Relaxed structures: Ba3SiO

In Ba3SiO, every Si atom was replaced by Ge or Sn. Each began in the structure of Ba3SiO, and the atoms and the lattice relaxed within its symmetry.

Ba3SiO (Imma), relaxed in optPBE-vdW (VASP):
{"group": "Imma", "cell": {"a": 7.589, "b": 10.803, "c": 7.596}, "sites": [["Ba", "4e", 0, 0.25, 0.0824], ["Ba", "8g", 0.25, 0.0427, 0.75], ["O", "4a", 0, 0, 0], ["Si", "4e", 0, 0.25, 0.5121]]}

Ba3SiO (Imma), relaxed in HISS+SOC (our DFT code):
{"group": "Imma", "cell": {"a": 7.536, "b": 10.74, "c": 7.544}, "sites": [["Ba", "4e", 0, 0.25, 0.0773], ["Ba", "8g", 0.25, 0.0404, 0.75], ["O", "4a", 0, 0, 0], ["Si", "4e", 0, 0.25, 0.51]]}

Ba3SiO (Imma), relaxed in WC (SIESTA):
{"group": "Imma", "cell": {"a": 7.48, "b": 10.606, "c": 7.488}, "sites": [["Ba", "4e", 0, 0.25, 0.0781], ["Ba", "8g", 0.25, 0.0401, 0.75], ["O", "4a", 0, 0, 0], ["Si", "4e", 0, 0.25, 0.5118]]}

Ba3GeO (Imma), relaxed in PBEsol (our DFT code):
{"group": "Imma", "cell": {"a": 7.48, "b": 10.632, "c": 7.478}, "sites": [["Ba", "4e", 0, 0.25, 0.9213], ["Ba", "8g", 0.25, 0.0405, 0.25], ["Ge", "4e", 0, 0.25, 0.488], ["O", "4a", 0, 0, 0]]}

Ba3GeO (Imma), relaxed in r2SCAN+rVV10 (our DFT code):
{"group": "Imma", "cell": {"a": 7.532, "b": 10.715, "c": 7.544}, "sites": [["Ba", "4e", 0, 0.25, 0.0781], ["Ba", "8g", 0.25, 0.0403, 0.75], ["Ge", "4e", 0, 0.25, 0.5107], ["O", "4a", 0, 0, 0]]}

Ba3GeO (Imma), relaxed in HSE06 (our DFT code):
{"group": "Imma", "cell": {"a": 7.577, "b": 10.799, "c": 7.573}, "sites": [["Ba", "4e", 0, 0.25, 0.9224], ["Ba", "8g", 0.25, 0.0404, 0.25], ["Ge", "4e", 0, 0.25, 0.4889], ["O", "4a", 0, 0, 0]]}

Ba3GeO (Imma), relaxed in HISS+SOC (our DFT code):
{"group": "Imma", "cell": {"a": 7.557, "b": 10.764, "c": 7.562}, "sites": [["Ba", "4e", 0, 0.25, 0.0759], ["Ba", "8g", 0.25, 0.0396, 0.75], ["Ge", "4e", 0, 0.25, 0.5098], ["O", "4a", 0, 0, 0]]}

Ba3GeO (Imma), relaxed in WC (SIESTA):
{"group": "Imma", "cell": {"a": 7.499, "b": 10.636, "c": 7.502}, "sites": [["Ba", "4e", 0, 0.25, 0.0774], ["Ba", "8g", 0.25, 0.0398, 0.75], ["Ge", "4e", 0, 0.25, 0.5125], ["O", "4a", 0, 0, 0]]}

Ba3SnO (Imma), relaxed in optPBE-vdW (VASP):
{"group": "Imma", "cell": {"a": 7.755, "b": 10.961, "c": 7.772}, "sites": [["Ba", "4e", 0, 0.25, 0.0319], ["Ba", "8g", 0.25, 0.0161, 0.75], ["O", "4a", 0, 0, 0], ["Sn", "4e", 0, 0.25, 0.5008]]}

Ba3SnO (Imma), relaxed in HISS+SOC (our DFT code):
{"group": "Imma", "cell": {"a": 7.708, "b": 10.901, "c": 7.715}, "sites": [["Ba", "4e", 0, 0.25, 0.0116], ["Ba", "8g", 0.25, 0.0058, 0.75], ["O", "4a", 0, 0, 0], ["Sn", "4e", 0, 0.25, 0.5001]]}

Ba3SnO (Imma), relaxed in WC (SIESTA):
{"group": "Imma", "cell": {"a": 7.633, "b": 10.785, "c": 7.655}, "sites": [["Ba", "4e", 0, 0.25, 0.0328], ["Ba", "8g", 0.25, 0.0166, 0.75], ["O", "4a", 0, 0, 0], ["Sn", "4e", 0, 0.25, 0.501]]}
